Relaxed surfaces of SrMg2Si2 (I4/mmm)

Miller indices refer to the conventional cell with roughly a = 4.6 Å, c = 10.8 Å. A slab's termination, or an adsorbate's site, needn't be the most stable one. Unless it was free, the lattice is the bulk crystal's, which may come from another functional.

A (103) slab (12 Mg, 12 Si and 6 Sr atoms), relaxed in r2SCAN:
30
Lattice="4.4962 0 0 -2.2481 8.7515 0 0 0 31.159" pbc="T T F"
Mg 2.247 1.616 7.817
Si -0.001 7.728 7.984
Sr 2.247 5.277 8.248
Si -0.001 2.81 8.811
Mg 2.247 8.73 9.067
Mg -0.001 7.071 10.54
Si -0.001 4.292 10.725
Sr 2.248 1.723 11.184
Si 2.248 8.062 11.835
Mg 2.248 5.31 11.952
Mg 0 3.574 13.381
Si -0.001 0.834 13.676
Sr 0 7.095 14.156
Si 2.249 4.606 14.632
Mg 2.248 1.867 14.841
Mg 0 0.133 16.318
Si 2.247 6.146 16.527
Sr 0 3.656 17.003
Si 2.249 1.166 17.483
Mg 0 7.177 17.778
Mg 2.248 5.442 19.207
Si 2.248 2.689 19.324
Sr 0 0.277 19.975
Si 0.001 6.46 20.434
Mg 0.001 3.68 20.619
Mg 2.249 2.021 22.092
Si 0.001 7.941 22.348
Sr 2.249 5.474 22.911
Si 0.001 3.023 23.175
Mg 0.001 0.384 23.342

A (112) slab (12 Mg, 12 Si and 6 Sr atoms), relaxed in r2SCAN:
30
Lattice="6.3586 0 0 0 6.4196 0 0 0 30.42" pbc="T T F"
Si 0 3.668 7.851
Mg 1.589 1.58 8.27
Mg 4.77 1.58 8.27
Sr 3.179 4.644 8.264
Si 0 5.823 8.805
Si 3.179 2.185 10.468
Mg 1.585 0.035 11.025
Mg 4.774 0.035 11.025
Sr 0 3.225 11.111
Si 3.179 4.304 11.664
Si 0 0.623 13.223
Sr 3.179 1.676 13.829
Mg 1.59 4.907 13.828
Mg 4.768 4.907 13.828
Si 0 2.747 14.434
Si 3.179 5.49 15.986
Sr 0 0.142 16.591
Mg 1.589 3.33 16.592
Mg 4.77 3.33 16.592
Si 3.179 1.194 17.197
Si 0 3.933 18.756
Sr 3.179 5.013 19.309
Mg 1.594 1.782 19.395
Mg 4.764 1.782 19.395
Si 0 6.052 19.952
Si 3.179 2.414 21.615
Mg 1.59 0.238 22.15
Mg 4.768 0.238 22.15
Sr 0 3.593 22.156
Si 3.179 4.569 22.569

A (114) slab (24 Mg, 24 Si and 12 Sr atoms), relaxed in r2SCAN:
60
Lattice="9.0356 0 0 -4.4747 11.9039 0 0 0 27.9784" pbc="T T F"
Sr 4.296 11.811 7.793
Si -0.333 3.087 8.594
Si -2.682 9.366 8.586
Mg 1.119 5.335 8.77
Mg -0.101 8.646 8.764
Mg -1.072 11.46 8.845
Mg 2.257 2.557 8.857
Si 1.549 10.791 8.899
Si 3.716 4.769 8.999
Sr 5.666 2.158 9.615
Sr 3.408 8.036 9.565
Mg -1.115 4.649 10.693
Si 5.245 5.372 10.668
Mg -2.258 7.684 10.688
Si 3.011 11.316 10.751
Mg 0.04 1.702 10.859
Si 0.414 6.959 10.891
Mg -3.32 10.637 10.854
Si 2.721 1.011 11.081
Sr 2.237 4.244 11.913
Sr 0.029 10.192 11.863
Si 1.91 7.518 12.727
Si 4.201 1.572 12.846
Mg 5.709 3.84 12.91
Mg 4.567 6.836 12.896
Mg 6.84 0.86 12.968
Mg 3.472 9.786 12.955
Si -0.667 3.162 13.09
Si -2.897 9.085 13.093
Sr -1.048 6.411 13.917
Sr 1.22 0.447 14.062
Si 0.84 3.696 14.889
Si -1.406 9.677 14.886
Mg 2.369 5.998 15.01
Mg 1.262 8.976 15.024
Mg 4.641 0.021 15.083
Mg 3.499 3.017 15.068
Si 5.007 5.286 15.133
Si 2.824 11.244 15.251
Sr 6.971 2.614 16.065
Sr 4.704 8.57 16.116
Si 6.488 5.847 16.897
Mg 0.133 5.156 17.12
Mg -0.982 8.124 17.125
Si 4.32 11.803 17.088
Si 1.723 7.446 17.227
Si 3.963 1.486 17.31
Mg 1.287 2.209 17.285
Mg -2.044 11.078 17.29
Sr 3.542 4.7 18.363
Sr 1.325 10.726 18.414
Si 5.492 2.088 18.979
Mg 6.951 4.301 19.122
Mg 5.806 7.301 19.133
Si 3.185 7.971 19.08
Mg 8.089 1.523 19.208
Mg 4.835 10.116 19.214
Si 0.506 3.771 19.385
Si -1.62 9.396 19.393
Sr 0.437 6.951 20.185

A (102) slab (24 Mg, 24 Si and 12 Sr atoms), relaxed in r2SCAN:
60
Lattice="8.9924 0 0 0 14.3275 0 0 0 25.901" pbc="T T F"
Mg 0 10.547 7.877
Mg 4.496 10.686 7.852
Sr 0 13.995 7.886
Si 0 8.023 8.541
Si 4.496 8.087 8.536
Si 2.211 11.918 8.684
Si 6.782 11.918 8.684
Sr 2.261 5.758 9.345
Sr 6.732 5.758 9.345
Mg 2.252 9.247 9.432
Mg 6.741 9.247 9.432
Mg 2.269 2.183 9.539
Mg 6.723 2.183 9.539
Si 2.236 13.866 10.096
Si 6.756 13.866 10.096
Si 0 3.371 10.372
Si 4.496 3.422 10.368
Mg 4.496 0.738 11.118
Sr 4.496 11.41 11.12
Mg 0 0.751 11.219
Mg 0 7.907 11.187
Mg 4.496 7.914 11.186
Sr 0 11.375 11.179
Si 0 5.266 11.927
Si 4.496 5.267 11.969
Si 2.257 9.132 12.262
Si 6.736 9.132 12.262
Mg 2.25 13.686 12.918
Mg 6.742 13.686 12.918
Sr 2.266 2.931 12.951
Sr 6.726 2.931 12.951
Mg 2.25 6.503 12.983
Mg 6.742 6.503 12.983
Si 2.257 11.057 13.639
Si 6.736 11.057 13.639
Si 4.496 0.594 13.932
Si 0 0.596 13.974
Mg 0 5.11 14.682
Sr 0 8.814 14.722
Mg 0 12.282 14.714
Mg 4.496 12.275 14.715
Mg 4.496 5.124 14.783
Sr 4.496 8.779 14.781
Si 4.496 2.439 15.533
Si 0 2.491 15.529
Si 2.236 6.323 15.805
Si 6.756 6.323 15.805
Mg 2.269 3.678 16.362
Mg 6.723 3.678 16.362
Mg 2.252 10.942 16.469
Mg 6.741 10.942 16.469
Sr 2.261 0.104 16.556
Sr 6.732 0.104 16.556
Si 2.211 8.271 17.217
Si 6.782 8.271 17.217
Si 4.496 12.103 17.365
Si 0 12.167 17.36
Sr 0 6.194 18.015
Mg 4.496 9.504 18.049
Mg 0 9.642 18.024
